Relaxed point defects in AgAlZn6Te2S6 (Cm)

Each is one defect in a periodic cell, named by the atoms that it adds and removes. Nearby atoms may have rearranged, and its site needn't be the most stable one. Unless it was free, the lattice is the bulk crystal's, which may come from another functional.

Te in place of one Zn atom (Ag3Al3S18Te7Zn17, charge +2), relaxed in r2SCAN:
48
Lattice="-6.4599 -3.9768 -6.841 6.5288 -3.9768 -6.9059 -0.0345 -7.9537 6.8735" pbc="T T T"
Ag 0.069 -7.948 -13.635
S -0.864 -7.953 -11.276
S 2.463 -6.048 -10.284
Zn 0.137 -9.881 -10.238
Zn 0.107 -6.034 -10.201
Zn 3.404 -6.356 -8.154
S -0.771 -10.044 -8.111
S -0.786 -5.868 -8.062
Zn -3.133 -5.653 -8.056
Al 0 -11.923 -7.142
Te -3.896 -7.959 -7.006
S 2.445 -8.031 -6.969
Ag -0.084 -7.973 -6.736
Zn 3.121 -8.259 -4.794
Te -0.78 -11.919 -4.658
Zn -3.369 -11.667 -4.743
Te 5.712 -7.974 -4.71
Zn -3.324 -3.953 -4.607
Te -0.654 -3.968 -4.565
S -0.88 -7.99 -4.371
Zn 3.296 -11.973 -4.331
Zn -3.201 -7.917 -4.34
Te 3.065 -3.978 -4.146
S -4.053 -5.874 -3.473
S 2.425 -10.004 -3.369
S -4.066 -9.891 -3.411
S 2.408 -6.46 -3.439
Zn 0.075 -9.814 -3.347
Zn 0.061 -6.214 -3.318
Zn -3.166 -10.128 -1.254
Zn 3.407 -9.576 -1.292
Zn 3.362 -6.257 -1.278
Zn -3.187 -5.776 -1.29
S -0.813 -10.037 -1.2
S 5.708 -9.841 -1.235
S -0.833 -5.879 -1.214
S -0.819 -2.078 -1.177
Al -0.054 -4 -0.291
Al -0.14 -11.92 -0.231
Te 2.568 -11.94 -0.098
S 2.409 -7.937 -0.07
Te -3.934 -7.952 -0.009
S -3.987 -11.863 0.055
Ag -0.138 -7.961 0.151
S -0.912 -7.92 2.531
S 2.376 -9.45 3.489
Zn 0.064 -6.085 3.514
Zn 0.036 -9.693 3.569

Te in place of one Zn atom (Ag3Al3S18Te7Zn17, charge +1, atomic moments summing to 0.6 μB), relaxed in r2SCAN:
48
Lattice="-6.4599 -3.9768 -6.841 6.5288 -3.9768 -6.9059 -0.0345 -7.9537 6.8735" pbc="T T T"
S -0.699 -7.949 -11.3
S 2.504 -6.054 -10.328
Zn 0.167 -9.872 -10.216
Zn 0.179 -6.046 -10.187
Zn 3.36 -6.244 -8.153
S -0.796 -10.043 -8.102
S -0.799 -5.867 -8.081
Zn -3.146 -5.665 -8.013
Al -0.028 -11.93 -7.144
S 2.454 -7.996 -6.996
Te -3.927 -7.971 -6.935
Ag 6.5 -3.974 -6.877
Ag -0.076 -7.964 -6.741
Zn 3.08 -8.177 -4.806
Te -0.791 -11.939 -4.65
Zn -3.396 -11.743 -4.711
Te 5.687 -7.954 -4.698
Zn -3.31 -3.968 -4.63
Te -0.684 -3.969 -4.618
S -0.878 -7.978 -4.368
Zn 3.291 -11.962 -4.335
Zn -3.201 -7.924 -4.328
Te 3.317 -3.972 -3.847
S -4.033 -5.884 -3.451
S 2.416 -9.963 -3.449
S -4.07 -9.909 -3.42
Zn 0.076 -9.814 -3.359
S 2.393 -6.417 -3.39
Zn 0.054 -6.16 -3.355
Zn -3.172 -10.137 -1.26
S 5.669 -9.827 -1.26
Zn 3.324 -9.684 -1.305
Zn -3.169 -5.759 -1.274
S -0.828 -10.044 -1.219
Zn 3.321 -6.279 -1.226
S -0.819 -5.878 -1.22
S -0.831 -2.093 -1.207
Al -0.07 -11.925 -0.278
Al -0.079 -3.991 -0.279
Te 2.548 -11.942 -0.167
S -4.007 -11.858 0.042
S 2.411 -7.989 -0.047
Te -3.95 -7.946 -0.023
Ag -0.127 -7.972 0.137
S -0.916 -7.913 2.517
Zn -0.002 -9.729 3.528
S 2.338 -9.487 3.546
Zn 0.053 -6.078 3.505

Te in place of one Al atom (Ag3Al2S18Te7Zn18, charge +3), loosely relaxed in r2SCAN:
48
Lattice="-6.4599 -3.9768 -6.841 6.5288 -3.9768 -6.9059 -0.0345 -7.9537 6.8735" pbc="T T T"
S -0.795 -7.934 -11.241
S 2.497 -6.039 -10.352
Zn 0.193 -9.722 -10.259
Zn 0.169 -6.073 -10.296
S -0.734 -10.115 -8.155
Zn -3.078 -5.599 -8.197
Zn 3.095 -6.205 -8.129
S -0.723 -5.808 -8.132
Al 0.023 -11.963 -7.091
S 2.22 -7.949 -6.907
Ag -0.402 -7.959 -6.782
Te -3.227 -7.946 -6.836
Ag 6.397 -3.946 -6.825
Zn -3.415 -11.943 -4.687
Zn 2.885 -7.961 -4.705
Zn -3.41 -3.961 -4.708
Te -0.798 -11.905 -4.639
Te 5.624 -7.972 -4.58
Te -0.799 -3.977 -4.629
Zn 3.315 -11.939 -4.314
S -0.792 -7.973 -4.26
Zn 3.339 -3.958 -4.321
Zn -3.134 -7.963 -4.105
S 2.478 -9.888 -3.45
S -4.024 -10.015 -3.422
Zn 0.147 -6.063 -3.421
S 2.468 -6.007 -3.439
S -4.026 -5.888 -3.442
Zn 0.152 -9.867 -3.308
S 5.672 -9.813 -1.262
Zn 3.305 -9.71 -1.274
Zn 3.358 -6.322 -1.317
Zn -3.164 -10.197 -1.241
S -0.811 -10.042 -1.195
S -0.905 -5.902 -1.211
Zn -3.419 -5.716 -1.204
S -0.933 -2.049 -1.232
Al -0.021 -11.9 -0.223
Te 0.096 -3.964 -0.248
S -4.08 -11.938 -0.051
S 2.416 -7.961 -0.07
Te 2.58 -11.919 -0.027
Te -3.902 -7.978 -0.007
Ag -0.126 -7.984 0.137
S -0.882 -7.944 2.551
S 2.415 -9.883 3.424
Zn 0.094 -9.804 3.425
Zn 0.14 -6.189 3.584

Te in place of one Al atom (Ag3Al2S18Te7Zn18, charge +1), loosely relaxed in r2SCAN:
48
Lattice="-6.4599 -3.9768 -6.841 6.5288 -3.9768 -6.9059 -0.0345 -7.9537 6.8735" pbc="T T T"
S -0.844 -7.922 -11.174
S 2.462 -6.021 -10.353
Zn 0.182 -9.734 -10.241
Zn 0.132 -6.071 -10.216
Zn 3.273 -6.136 -8.172
S -0.757 -10.054 -8.132
S -0.752 -5.864 -8.058
Zn -3.103 -5.682 -8.127
Al -0.039 -11.922 -7.127
S 2.495 -7.948 -6.987
Te -3.588 -7.965 -6.795
Ag -0.091 -7.987 -6.746
Ag -0.035 -15.693 -6.644
Zn 3.021 -7.962 -4.752
Zn -3.412 -11.943 -4.671
Te 5.713 -7.938 -4.666
Zn -3.404 -3.974 -4.664
Te -0.801 -11.935 -4.645
Te -0.788 -3.977 -4.551
Zn 3.289 -11.927 -4.334
S -0.804 -8 -4.34
Zn 3.276 -3.955 -4.32
Zn -3.124 -7.982 -4.163
S 2.463 -9.867 -3.46
S 2.456 -6.035 -3.462
S -4.037 -10.026 -3.404
Zn 0.107 -6.152 -3.354
S -4.036 -5.911 -3.441
Zn 0.124 -9.853 -3.346
S 5.66 -9.78 -1.304
Zn 3.306 -9.715 -1.277
Zn 3.35 -6.246 -1.311
Zn -3.176 -10.19 -1.224
S -0.834 -10.102 -1.222
S -0.937 -6.245 -1.246
Zn -3.255 -5.788 -1.246
S -0.952 -1.675 -1.234
Te -0.019 -3.97 -0.496
Al -0.086 -11.939 -0.197
S 2.465 -7.952 -0.071
S -4.047 -11.933 -0.017
Te 2.516 -11.902 -0.025
Te -3.977 -7.988 -0.007
Ag -0.035 -8.158 0.183
S -0.904 -7.917 2.498
S 2.387 -9.861 3.454
Zn 0.035 -9.735 3.523
Zn 0.11 -6.151 3.523

Te in place of one Al atom (Ag3Al2S18Te7Zn18, charge +2, atomic moments summing to 0.7 μB), loosely relaxed in r2SCAN:
48
Lattice="-6.4599 -3.9768 -6.841 6.5288 -3.9768 -6.9059 -0.0345 -7.9537 6.8735" pbc="T T T"
Ag -0.05 -7.881 -13.611
S -0.81 -7.929 -11.213
S 2.478 -6.034 -10.351
Zn 0.147 -6.058 -10.27
Zn 0.187 -9.728 -10.248
Zn -3.071 -5.634 -8.17
S -0.741 -10.102 -8.147
Zn 3.177 -6.198 -8.144
S -0.72 -5.82 -8.11
Al 0 -11.954 -7.115
S 2.325 -7.951 -6.944
Te -3.338 -7.952 -6.813
Ag -0.339 -7.969 -6.746
Zn -3.415 -11.944 -4.681
Te -0.801 -11.906 -4.652
Zn 2.943 -7.968 -4.739
Zn -3.41 -3.963 -4.696
Te 5.649 -7.95 -4.597
Te -0.791 -3.98 -4.612
Zn 3.301 -11.942 -4.325
S -0.795 -7.979 -4.253
Zn 3.318 -3.961 -4.327
Zn -3.134 -7.965 -4.119
S 2.477 -9.884 -3.457
S 2.472 -6.023 -3.453
S -4.031 -10.02 -3.415
Zn 0.144 -6.089 -3.392
S -4.033 -5.888 -3.439
Zn 0.147 -9.862 -3.316
S 5.67 -9.82 -1.271
Zn 3.308 -9.712 -1.276
Zn 3.354 -6.292 -1.313
S -0.945 -1.942 -1.251
Zn -3.169 -10.198 -1.237
S -0.821 -10.049 -1.2
S -0.928 -5.994 -1.235
Zn -3.35 -5.735 -1.218
Te 0.052 -3.965 -0.306
Al -0.042 -11.908 -0.228
S 2.429 -7.959 -0.072
S -4.069 -11.942 -0.044
Te 2.56 -11.917 -0.034
Te -3.926 -7.985 -0.011
Ag -0.111 -8.022 0.153
S -0.89 -7.93 2.541
S 2.408 -9.879 3.435
Zn 0.077 -9.787 3.453
Zn 0.125 -6.158 3.557

Ag in place of one S atom (Ag4Al3S17Te6Zn18, charge +1), relaxed in r2SCAN:
48
Lattice="-6.4599 -3.9768 -6.841 6.5288 -3.9768 -6.9059 -0.0345 -7.9537 6.8735" pbc="T T T"
S -0.798 -7.958 -11.126
S 2.494 -6.005 -10.304
Zn 0.132 -9.846 -10.187
Zn 0.155 -6.069 -10.216
Zn -3.053 -5.747 -8.229
S -0.768 -10.055 -8.053
Zn 3.374 -6.203 -8.123
S -0.747 -5.88 -8.068
Al -0.017 -11.948 -7.12
S 2.501 -7.962 -6.948
Te -3.894 -7.904 -6.923
Ag -0.033 -7.99 -6.701
Ag 5.956 -3.976 -6.712
Zn -3.386 -11.942 -4.721
Zn 3.078 -7.959 -4.708
Te 5.709 -7.949 -4.667
Te -0.786 -3.973 -4.652
Te -0.773 -11.941 -4.637
Zn 3.325 -11.919 -4.353
Zn -3.337 -3.991 -4.42
Zn -3.17 -7.946 -4.336
S -0.843 -7.948 -4.321
Zn 3.304 -4 -4.321
S -4.027 -10.015 -3.48
S 2.461 -9.884 -3.472
S 2.45 -6.033 -3.455
Zn 0.122 -9.813 -3.385
S -4.05 -5.932 -3.381
Zn 0.106 -6.095 -3.349
Zn -3.076 -10.171 -1.367
S 5.702 -9.851 -1.258
Zn 3.322 -9.705 -1.301
Zn 3.339 -6.188 -1.282
S -0.775 -10.02 -1.224
Zn -3.149 -5.759 -1.202
S -0.795 -5.846 -1.207
S -0.785 -2.076 -1.224
Al -0.085 -11.922 -0.27
Al -0.053 -3.966 -0.246
S 2.464 -7.95 -0.103
Ag -4.342 -11.928 0.003
Te 2.535 -11.928 -0.05
Te -3.922 -8.03 -0.038
Ag -0.073 -7.932 0.15
S -0.875 -7.94 2.535
S 2.414 -9.869 3.375
Zn 0.069 -9.793 3.491
Zn 0.089 -6.09 3.499

Ag in place of one S atom (Ag4Al3S17Te6Zn18, charge +3), loosely relaxed in r2SCAN:
48
Lattice="-6.4599 -3.9768 -6.841 6.5288 -3.9768 -6.9059 -0.0345 -7.9537 6.8735" pbc="T T T"
S -0.85 -8.03 -11.227
Zn 0.14 -9.852 -10.181
Zn -0.552 -6.122 -10.115
S -0.758 -9.979 -8.051
Zn -3.239 -5.803 -8.084
S -0.857 -5.882 -7.926
Zn 3.585 -6.198 -7.539
Al -0.012 -11.85 -7.132
S 2.458 -7.994 -6.899
Te -3.868 -7.989 -6.817
Ag 6.33 -4.123 -6.827
Ag -0.075 -7.973 -6.63
Ag 1.084 -13.964 -5.483
Zn -3.202 -4.604 -4.915
Zn -3.423 -11.949 -4.655
Zn 3.092 -7.876 -4.657
Te -0.718 -11.856 -4.572
Zn 3.608 -11.294 -4.584
Te 5.722 -7.965 -4.629
Te -0.771 -3.983 -4.588
S -0.809 -7.949 -4.261
Zn 3.214 -4.002 -4.341
Zn -3.121 -8.025 -4.234
S -3.954 -10.043 -3.371
S 2.488 -9.749 -3.374
S 2.456 -6.002 -3.415
Zn 0.136 -6.102 -3.284
S -4.043 -5.987 -3.346
Zn 0.158 -9.739 -3.243
Zn 3.355 -6.18 -1.265
Zn -3.05 -5.639 -1.256
Zn -3.033 -10.206 -1.248
S 5.774 -9.815 -1.19
Zn 3.438 -9.651 -1.242
S -0.76 -2.183 -1.206
S -0.74 -10.02 -1.128
S -0.764 -5.904 -1.148
Al -0.055 -11.929 -0.213
Al 0.005 -4.048 -0.184
Te 2.561 -11.888 -0.094
S -4.08 -11.905 -0.019
Te -3.872 -7.949 -0.031
S 2.54 -7.939 -0.043
Ag 0.028 -7.948 0.186
S -0.769 -7.894 2.573
S 2.41 -9.885 3.433
Zn 0.051 -9.801 3.518
Zn 0.188 -6.055 3.578

Ag in place of one S atom (Ag4Al3S17Te6Zn18, charge -1), relaxed in r2SCAN:
48
Lattice="-6.4599 -3.9768 -6.841 6.5288 -3.9768 -6.9059 -0.0345 -7.9537 6.8735" pbc="T T T"
S -0.92 -7.965 -10.919
Zn 0.095 -9.867 -10.081
Zn 0.144 -6.075 -10.089
S 2.468 -6.011 -10.143
Zn -3.118 -5.161 -8.322
S -0.782 -10.13 -7.957
Zn 3.373 -6.195 -8.02
S -0.776 -5.824 -7.991
Al -0.002 -12.059 -7.097
Te -3.861 -7.717 -7.06
S 2.507 -8.018 -6.898
Ag -0.045 -7.95 -6.735
Ag -6.222 -4.485 -6.175
Zn 3.105 -7.952 -4.678
Te -1.05 -3.928 -4.671
Te -0.799 -11.981 -4.612
Te 5.73 -7.955 -4.646
Zn -4.069 -4.1 -4.581
Zn -3.203 -7.869 -4.481
Zn 3.271 -12.023 -4.367
S -0.855 -7.938 -4.338
Zn 3.237 -3.978 -4.272
S -4.069 -9.947 -3.775
S 2.519 -9.917 -3.505
S 2.389 -6.034 -3.454
Zn 0.2 -9.794 -3.449
Zn 0.02 -5.999 -3.429
S -4.085 -6.027 -3.234
Zn -2.753 -10.646 -1.997
S -0.621 -9.983 -1.289
Zn 3.395 -9.76 -1.327
Zn 3.301 -6.109 -1.26
S 5.743 -9.979 -1.197
S -0.768 -5.815 -1.203
Zn -3.129 -5.848 -1.113
S -0.797 -2.017 -1.146
Al -0.059 -11.884 -0.198
S 2.457 -7.97 -0.216
Al -0.018 -3.923 -0.248
Te 2.566 -11.913 0.012
Ag -4.044 -11.204 -0.015
Te -3.907 -8.218 -0.049
Ag -0.09 -7.92 0.167
Zn 2.997 -8.014 2.001
S -0.908 -7.946 2.534
S 2.334 -9.86 3.312
Zn -0.011 -9.842 3.489
Zn 0.076 -6.121 3.545

Ag in place of one S atom (Ag4Al3S17Te6Zn18, charge -3), loosely relaxed in r2SCAN:
48
Lattice="-6.4599 -3.9768 -6.841 6.5288 -3.9768 -6.9059 -0.0345 -7.9537 6.8735" pbc="T T T"
Ag -0.083 -7.956 -13.023
S -1.005 -7.996 -10.789
S 2.465 -6.057 -10.386
Zn 0.123 -9.95 -10.251
Zn 0.189 -6.083 -10.221
Zn -2.719 -5.259 -8.678
Zn 3.254 -6.296 -8.233
S -0.798 -10.093 -8.052
S -0.584 -5.893 -8.035
Al -0.028 -11.963 -7.1
Te -3.921 -7.7 -7.098
S 2.479 -8.057 -6.957
Ag -0.05 -8.054 -6.702
Zn -3.935 -4.016 -5.125
Zn 3.182 -7.946 -4.75
Te -0.989 -3.831 -4.661
Te -0.796 -11.91 -4.608
Zn -3.237 -7.825 -4.494
Zn 3.289 -11.985 -4.426
Zn 3.193 -4.059 -4.448
S -0.876 -7.913 -4.348
S -3.981 -9.883 -3.675
S 2.448 -9.877 -3.54
S 2.374 -6.061 -3.524
Zn -0.021 -5.932 -3.505
Zn 0.135 -9.748 -3.393
S -4.074 -5.898 -3.409
Zn -2.75 -10.666 -1.79
Zn 3.218 -9.666 -1.335
Zn 3.281 -6.045 -1.318
S -0.811 -5.846 -1.252
S -0.621 -9.944 -1.204
Zn -3.193 -5.885 -1.237
S 5.516 -9.827 -1.07
S -0.98 -2.125 -1.058
Ag -4.584 -11.953 -0.715
Al -0.093 -11.894 -0.159
S 2.383 -7.85 -0.2
Al -0.111 -3.978 -0.189
Te 2.533 -11.967 -0.139
Te -3.943 -8.198 -0.132
Ag -0.157 -7.829 0.281
Zn 2.991 -7.906 2.014
Te -0.76 -4.164 2.326
S -0.959 -7.93 2.602
S 2.432 -9.923 3.139
Zn 0.403 -9.189 4.163
Zn 0.462 -6.768 4.225

Ag in place of one S atom (Ag4Al3S17Te6Zn18, charge +2, atomic moments summing to 0.6 μB), relaxed in r2SCAN:
48
Lattice="-6.4599 -3.9768 -6.841 6.5288 -3.9768 -6.9059 -0.0345 -7.9537 6.8735" pbc="T T T"
S -0.795 -7.967 -11.14
S 2.477 -5.985 -10.273
Zn 0.114 -9.851 -10.173
Zn 0.14 -6.074 -10.224
Zn -3.037 -5.878 -8.313
Zn 3.372 -6.202 -8.096
S -0.753 -5.89 -8.069
S -0.78 -10.045 -8.043
Al -0.047 -11.953 -7.122
S 2.499 -7.978 -6.941
Te -3.916 -7.882 -6.89
Ag -0.024 -7.982 -6.704
Ag 5.986 -3.983 -6.722
Zn -3.377 -11.933 -4.751
Zn 3.084 -7.959 -4.704
Te 5.703 -7.937 -4.664
Te -0.811 -3.974 -4.676
Te -0.774 -11.943 -4.635
Zn 3.348 -11.909 -4.317
Zn -3.143 -7.94 -4.317
S -0.831 -7.947 -4.323
Zn 3.299 -4.01 -4.332
Zn -3.333 -3.996 -4.241
S -4.055 -10.014 -3.519
S 2.463 -9.881 -3.473
S 2.442 -6.028 -3.458
Zn 0.131 -9.813 -3.395
Zn 0.104 -6.098 -3.34
S -4.064 -5.959 -3.339
Zn -3.041 -10.02 -1.478
S 5.708 -9.866 -1.263
Zn 3.328 -9.696 -1.311
Zn 3.339 -6.175 -1.3
S -0.767 -10.027 -1.229
S -0.799 -5.854 -1.203
Zn -3.138 -5.78 -1.17
S -0.786 -2.076 -1.226
Al -0.076 -11.931 -0.283
Al -0.081 -3.969 -0.236
S 2.465 -7.931 -0.121
Ag -4.25 -11.905 0.026
Te 2.54 -11.918 -0.047
Te -3.948 -8.067 0.001
Ag -0.058 -7.944 0.128
S -0.867 -7.943 2.509
S 2.396 -9.86 3.343
Zn 0.049 -9.787 3.486
Zn 0.058 -6.087 3.48

Ag in place of one S atom (Ag4Al3S17Te6Zn18, charge -2, atomic moments summing to 0.5 μB), relaxed in r2SCAN:
48
Lattice="-6.4599 -3.9768 -6.841 6.5288 -3.9768 -6.9059 -0.0345 -7.9537 6.8735" pbc="T T T"
Ag -0.015 -8.385 -13.025
S -0.986 -7.965 -10.812
S 2.468 -6.022 -10.298
Zn 0.094 -9.948 -10.2
Zn 0.168 -6.054 -10.169
Zn -2.952 -5.233 -8.496
Zn 3.326 -6.234 -8.157
S -0.78 -10.091 -8.014
S -0.693 -5.836 -8.026
Al -0.014 -11.991 -7.1
Te -3.885 -7.672 -7.114
S 2.507 -8.005 -6.941
Ag -0.031 -7.985 -6.735
Zn -4.087 -4.046 -4.886
Zn 3.192 -7.913 -4.734
Te -1.049 -3.937 -4.706
Te -0.795 -11.926 -4.612
Zn -3.216 -7.806 -4.522
Zn 3.289 -11.977 -4.41
S -0.86 -7.904 -4.358
Zn 3.201 -3.967 -4.374
S -3.982 -9.885 -3.763
S 2.469 -9.877 -3.559
S 2.391 -6.015 -3.508
Zn 0.153 -9.755 -3.426
Zn 0.026 -5.98 -3.441
S -4.083 -5.931 -3.341
Zn -2.73 -10.613 -1.923
Zn 3.265 -9.685 -1.369
Zn 3.301 -6.051 -1.306
S -0.618 -9.925 -1.23
Zn -3.179 -5.858 -1.179
S -0.797 -5.799 -1.232
S -0.863 -2.049 -1.181
S 5.561 -9.859 -1.1
Ag -4.458 -11.548 -0.456
Al -0.066 -11.867 -0.214
S 2.402 -7.88 -0.231
Al -0.071 -3.915 -0.21
Te 2.544 -11.929 -0.081
Te -3.916 -8.203 -0.102
Ag -0.122 -7.806 0.262
Zn 3 -7.926 1.976
Te -0.75 -4.127 2.287
S -0.895 -7.901 2.632
S 2.333 -9.851 3.204
Zn -0.023 -9.855 3.469
Zn 0.521 -6.808 4.228

Ag in place of one Te atom (Ag4Al3S18Te5Zn18, charge +1), relaxed in r2SCAN:
48
Lattice="-6.4599 -3.9768 -6.841 6.5288 -3.9768 -6.9059 -0.0345 -7.9537 6.8735" pbc="T T T"
Ag 0.037 -7.942 -13.569
S -0.797 -7.943 -11.18
S 2.531 -6.034 -10.343
Zn 0.152 -9.815 -10.236
Zn 0.155 -6.077 -10.194
S -0.767 -10.06 -8.095
Zn 3.331 -6.2 -8.13
Zn -3.118 -5.765 -8.149
S -0.777 -5.839 -8.038
Al -0.048 -11.955 -7.134
Te -3.902 -7.962 -6.908
S 2.481 -7.966 -6.948
Ag -0.064 -7.964 -6.75
Zn -3.413 -11.923 -4.701
Zn 3.079 -7.968 -4.714
Te 5.709 -7.945 -4.687
Zn -3.52 -3.973 -4.703
Te -0.791 -11.947 -4.632
Ag -0.811 -3.981 -4.469
Zn 3.297 -11.91 -4.367
Zn 3.324 -3.978 -4.377
Zn -3.196 -7.976 -4.309
S -0.852 -7.971 -4.342
S 2.444 -9.879 -3.461
S 2.45 -6.021 -3.477
S -4.051 -10.017 -3.435
S -4.002 -5.888 -3.448
Zn 0.1 -9.842 -3.338
Zn 0.175 -6.254 -3.287
Zn -3.151 -10.144 -1.272
Zn 3.309 -9.72 -1.283
Zn 3.343 -6.203 -1.287
S -0.828 -5.803 -1.276
S -0.814 -10.055 -1.168
S 5.672 -9.874 -1.242
Zn -3.194 -5.737 -1.248
S -0.827 -2.094 -1.249
Al -0.046 -3.959 -0.265
S -3.978 -11.934 -0.064
Al -0.16 -11.923 -0.086
S 2.455 -7.948 -0.095
Te 2.492 -11.935 -0.041
Te -3.954 -7.956 -0.043
Ag -0.08 -7.916 0.076
S -0.885 -7.938 2.479
S 2.402 -9.886 3.387
Zn 0.064 -6.082 3.519
Zn 0.121 -9.643 3.58

Ag in place of one Te atom (Ag4Al3S18Te5Zn18, charge +3), loosely relaxed in r2SCAN:
48
Lattice="-6.4599 -3.9768 -6.841 6.5288 -3.9768 -6.9059 -0.0345 -7.9537 6.8735" pbc="T T T"
Ag 0.044 -7.947 -13.646
S -0.695 -7.971 -11.208
S 2.515 -6.028 -10.339
Zn 0.172 -9.865 -10.168
Zn 0.161 -6.07 -10.22
Zn 3.321 -6.29 -8.164
S -0.795 -10.06 -8.067
S -0.799 -5.909 -8.058
Zn -3.151 -5.78 -8.072
Al -0.059 -11.963 -7.124
Te -3.914 -7.969 -6.88
S 2.431 -7.967 -6.949
Ag -0.068 -8.031 -6.711
Zn 3.062 -8.002 -4.752
Zn -3.424 -11.89 -4.721
Zn -3.833 -3.992 -4.668
Ag 1.034 -4.009 -4.708
Te -0.822 -11.944 -4.623
Te 5.67 -7.933 -4.638
Zn 3.285 -11.909 -4.377
Zn -3.215 -7.983 -4.286
S -0.874 -7.907 -4.346
Zn 3.563 -3.978 -4.065
S 2.416 -9.876 -3.482
S 2.412 -6.033 -3.458
S -4.086 -10.023 -3.446
Zn 0.077 -9.794 -3.418
S -4.016 -5.91 -3.428
Zn 0.178 -6.452 -3.019
Zn 3.332 -9.608 -1.359
Zn -3.212 -10.146 -1.294
S -0.858 -9.966 -1.221
S 5.651 -9.875 -1.243
Zn 3.338 -6.198 -1.231
S -0.889 -5.806 -1.169
Zn -3.256 -5.746 -1.228
S -0.867 -2.106 -1.162
Al 0.031 -11.902 -0.791
Te 2.518 -11.917 -0.153
Al -0.057 -3.969 -0.192
S 2.419 -7.95 -0.095
S -3.957 -11.927 -0.037
Te -3.969 -7.975 -0.036
Ag -0.085 -7.888 0.13
S -0.904 -7.956 2.503
S 2.366 -9.881 3.423
Zn 0.032 -6.073 3.511
Zn 0.122 -9.432 3.818

Ag in place of one Te atom (Ag4Al3S18Te5Zn18, charge -1), loosely relaxed in r2SCAN:
48
Lattice="-6.4599 -3.9768 -6.841 6.5288 -3.9768 -6.9059 -0.0345 -7.9537 6.8735" pbc="T T T"
S -0.737 -7.95 -11.291
S 2.495 -6.078 -10.405
Zn 0.168 -6.114 -10.309
Zn 0.119 -9.817 -10.242
S -0.86 -6.042 -8.191
S -0.813 -10.065 -8.111
Zn 2.829 -6.226 -8.117
Zn -3.171 -5.746 -8.139
Al 0.138 -4.267 -7.281
Al -0.004 -11.917 -7.136
Te -3.983 -7.951 -6.938
Ag 2.575 -4.055 -6.916
Ag 6.449 -4.102 -6.871
S 2.455 -8.075 -6.839
Ag -0.093 -8.03 -6.689
Zn 3.683 -2.961 -4.999
Te 5.674 -7.962 -4.676
Zn -3.289 -4.015 -4.715
Te -0.654 -4.04 -4.73
Te -0.801 -11.908 -4.644
Zn -3.461 -11.744 -4.624
Zn 3.027 -8.062 -4.526
S -0.863 -8.01 -4.288
Zn -3.197 -7.917 -4.337
Zn 3.297 -11.892 -4.226
S 2.431 -6.072 -3.541
S -4.035 -5.882 -3.427
S -4.045 -9.892 -3.35
Zn 0.165 -9.835 -3.287
Zn 0.149 -6.149 -3.347
S 2.495 -9.956 -3.177
Zn 3.258 -6.187 -1.411
S -1.021 -2.116 -1.265
Zn -3.103 -10.179 -1.198
S -0.747 -10.213 -1.177
S 5.748 -9.835 -1.223
S -0.819 -5.883 -1.212
Zn -3.164 -5.75 -1.247
Zn 3.445 -9.749 -0.665
Al -0.165 -3.94 -0.29
S -4.015 -11.938 -0.044
Te -3.919 -7.961 0.035
S 2.414 -7.813 -0.011
Ag -0.129 -8.052 0.121
S -0.897 -7.937 2.539
S 2.358 -9.68 3.435
Zn -0.011 -9.83 3.514
Zn 0.062 -6.079 3.516

Ag in place of one Te atom (Ag4Al3S18Te5Zn18, charge -3), relaxed in r2SCAN:
48
Lattice="-6.4599 -3.9768 -6.841 6.5288 -3.9768 -6.9059 -0.0345 -7.9537 6.8735" pbc="T T T"
S -0.542 -7.952 -11.016
S 2.635 -6.107 -10.314
Zn 0.272 -9.878 -10.181
Zn 0.335 -6.088 -10.1
S -0.716 -10.102 -8.068
S -0.799 -5.784 -8.091
Zn -3.126 -5.641 -8.11
Zn 3.24 -6.184 -7.931
Al -0.019 -12.033 -7.139
Te -3.843 -7.941 -6.967
S 2.537 -8.156 -6.896
Ag 0.008 -7.887 -6.852
Ag 2.63 -4.102 -6.911
Ag 5.393 -4.023 -6.737
Te -0.641 -3.964 -4.82
Zn -3.306 -3.941 -4.799
Zn 3.647 -3.525 -4.753
Te -0.768 -12.008 -4.636
Zn -3.405 -11.86 -4.607
Zn 3.074 -8.057 -4.623
Zn -3.14 -7.956 -4.37
S -0.807 -7.937 -4.424
Zn 3.304 -11.916 -4.134
S 2.509 -6.05 -3.556
Zn 0.192 -6.066 -3.458
S -3.917 -5.922 -3.456
S -4.039 -9.932 -3.411
Zn 0.084 -9.821 -3.445
S 2.413 -9.886 -3.28
Zn 3.388 -6.189 -1.442
S -0.949 -10.018 -1.326
S 5.666 -9.849 -1.269
S -0.745 -5.895 -1.286
Zn -3.105 -5.842 -1.262
S -0.764 -2.193 -1.271
Zn -3.268 -10.216 -1.203
Zn 2.142 -9.782 -0.664
Al 0.248 -11.827 -0.528
Al -0.009 -4.015 -0.297
S -4.196 -11.947 -0.056
S 2.401 -7.649 0.044
Te -3.926 -7.994 0.077
Ag -0.163 -8.036 0.126
Te -0.784 -3.993 2.21
S -0.877 -7.955 2.558
S 2.445 -9.771 3.446
Zn 0.093 -9.857 3.486
Zn 0.073 -6.103 3.572
